Relaxed crystal structures

Ba2NiIrO6 (Fm-3m), relaxed in r2SCAN:
{"group": "Fm-3m", "cell": {"a": 8.036}, "sites": [["Ba", "8c", 0.25, 0.25, 0.25], ["Ni", "4a", 0, 0, 0], ["Ir", "4b", 0.5, 0.5, 0.5], ["O", "24e", 0.2579, 0, 0]]}

Ba2NiOsO6 (Fm-3m), relaxed in r2SCAN:
{"group": "Fm-3m", "cell": {"a": 8.035}, "sites": [["Ba", "8c", 0.25, 0.25, 0.25], ["Ni", "4a", 0, 0, 0], ["Os", "4b", 0.5, 0.5, 0.5], ["O", "24e", 0.2593, 0, 0]]}

Ba2NiRuO6 (Fm-3m), relaxed in r2SCAN:
{"group": "Fm-3m", "cell": {"a": 8.002}, "sites": [["Ba", "8c", 0.25, 0.25, 0.25], ["Ni", "4a", 0, 0, 0], ["Ru", "4b", 0.5, 0.5, 0.5], ["O", "24e", 0.2584, 0, 0]]}

Ba2CuOsO6 (I4/mmm), relaxed in r2SCAN:
{"group": "I4/mmm", "cell": {"a": 5.567, "c": 8.599}, "sites": [["Ba", "4d", 0, 0.5, 0.25], ["Cu", "2a", 0, 0, 0], ["Os", "2b", 0, 0, 0.5], ["O", "4e", 0, 0, 0.2786], ["O", "8h", 0.2546, 0.2546, 0]]}

Ba2NiIrO6 (P63mc), relaxed in r2SCAN:
{"group": "P6_3mc", "cell": {"a": 5.737, "c": 9.513}, "sites": [["Ba", "2a", 0, 0, 0.005], ["Ba", "2b", "1/3", "2/3", 0.2635], ["Ir", "2b", "1/3", "2/3", 0.6305], ["Ni", "2b", "1/3", "2/3", 0.9087], ["O", "6c", 0.1813, 0.8187, 0.7582], ["O", "6c", 0.4951, 0.5049, 0.516]]}

Ba2NiTcO6 (P63mc), relaxed in r2SCAN:
{"group": "P6_3mc", "cell": {"a": 5.74, "c": 9.428}, "sites": [["Ba", "2a", 0, 0, 0.005], ["Ba", "2b", "1/3", "2/3", 0.2673], ["Tc", "2b", "1/3", "2/3", 0.6363], ["Ni", "2b", "1/3", "2/3", 0.9132], ["O", "6c", 0.1811, 0.8189, 0.7626], ["O", "6c", 0.495, 0.505, 0.525]]}
